Relaxed structures from a DFT study of the gas-phase oxidative addition Ir(C2H4)Cp + Si2H6 → Ir(C2H4)(SiH3)2Cp

They can include metastable forms and fragments. Learned potentials proposed many of the starting structures.

A free molecule (7 C, 15 H, 1 Ir and 2 Si atoms, singlet), relaxed in ωB97X-D3(BJ):
25
pbc="F F F"
Ir 0.025 -0.06 0.124
C 0.713 -2.055 -0.108
H 1.001 -2.46 0.868
H 1.444 -2.261 -0.895
C -0.677 -1.985 -0.442
H -1.426 -2.357 0.265
H -0.965 -2.121 -1.49
C -1.183 1.313 1.419
H -2.192 1.641 1.168
C -0.84 0.209 2.25
H -1.541 -0.474 2.729
C 0.585 0.152 2.344
H 1.157 -0.588 2.903
C 1.134 1.226 1.585
H 2.191 1.466 1.479
C 0.04 1.942 0.988
H 0.116 2.839 0.375
Si -1.431 0.439 -1.638
H -1.051 -0.093 -2.977
H -2.808 -0.075 -1.369
H -1.579 1.918 -1.801
Si 1.526 0.278 -1.629
H 1.497 -0.781 -2.679
H 2.935 0.311 -1.123
H 1.331 1.577 -2.345
